Relaxed structures: R-3m CaCN2(01-12) on P63/mmc BN(0001)

3 cells of CaCN2(01-12) on 11 of BN(0001), with [20-2-1] along [5-4-10]; the film is strained by +2.0% and −1.1% in the plane and −0.7% along its normal. The learned potential PET-MAD placed the film on the substrate, for up to three pairs of terminations. DFT then relaxed up to 6 Å on each side of the interface, with the rest of the substrate held and the rest of the film rigid, and the same atoms of each slab alone.

The strained slab of R-3m CaCN2(01-12) alone (21 C, 21 Ca and 42 N atoms), relaxed in r2SCAN+rVV10:
84
Lattice="-1.2511 6.5011 0 -8.758 -2.1671 0 0 0 32" pbc="T T F"
N -1.002 0.811 7.064
N -4.338 2.256 7.064
N -7.675 3.701 7.064
Ca -3.265 0.164 7.422
Ca -6.601 1.609 7.422
C -0.577 1.914 7.364
C -3.914 3.358 7.364
C -7.25 4.803 7.364
Ca -1.179 5.22 7.422
N -5.569 -0.581 7.684
N -8.905 0.864 7.684
N -3.484 4.476 7.684
N -3.227 0.256 9.826
N -6.563 1.701 9.826
N -1.141 5.313 9.826
Ca -5.527 -0.476 10.191
Ca -8.863 0.969 10.191
C -2.814 1.336 10.241
C -6.151 2.78 10.241
C -9.487 4.225 10.241
Ca -3.442 4.581 10.191
N -7.822 -1.196 10.652
N -2.401 2.416 10.652
N -5.737 3.861 10.652
N -5.412 -0.223 12.641
N -8.749 1.222 12.641
N -3.327 4.834 12.641
Ca -7.729 -0.957 13.104
C -5.02 0.848 13.104
C -8.356 2.293 13.104
Ca -2.307 2.655 13.104
Ca -5.644 4.099 13.104
C -2.934 5.905 13.104
N -1.29 0.474 13.568
N -4.627 1.919 13.568
N -7.963 3.364 13.568
N -7.565 -0.676 15.54
N -2.143 2.936 15.54
N -5.48 4.381 15.54
C -7.172 0.396 16.003
Ca -1.124 0.757 16.003
Ca -4.46 2.202 16.003
Ca -7.796 3.647 16.003
C -1.751 4.007 16.003
C -5.087 5.452 16.003
N -3.443 0.022 16.466
N -6.779 1.466 16.466
N -1.358 5.078 16.466
N -0.96 1.039 18.439
N -4.296 2.484 18.439
N -7.633 3.928 18.439
Ca -3.276 0.305 18.901
Ca -6.613 1.749 18.901
C -0.567 2.11 18.902
C -3.904 3.555 18.902
C -7.24 4.999 18.902
Ca -1.191 5.361 18.901
N -5.596 -0.431 19.365
N -8.932 1.014 19.365
N -3.51 4.625 19.365
N -3.188 0.551 21.361
N -6.525 1.996 21.361
N -1.103 5.607 21.361
C -8.197 -1.986 21.782
Ca -5.484 -0.176 21.831
Ca -8.82 1.268 21.831
C -2.775 1.626 21.782
C -6.112 3.07 21.782
Ca -3.398 4.88 21.831
N -7.785 -0.912 22.203
N -2.364 2.7 22.203
N -5.7 4.144 22.203
N -5.436 -0.052 24.352
N -8.772 1.392 24.352
N -3.35 5.004 24.352
Ca -7.74 -0.8 24.612
Ca -2.318 2.812 24.612
Ca -5.655 4.257 24.612
C -1.671 -0.386 24.695
C -5.007 1.059 24.695
C -8.344 2.504 24.695
N -1.249 0.712 25.007
N -4.586 2.156 25.007
N -7.922 3.601 25.007
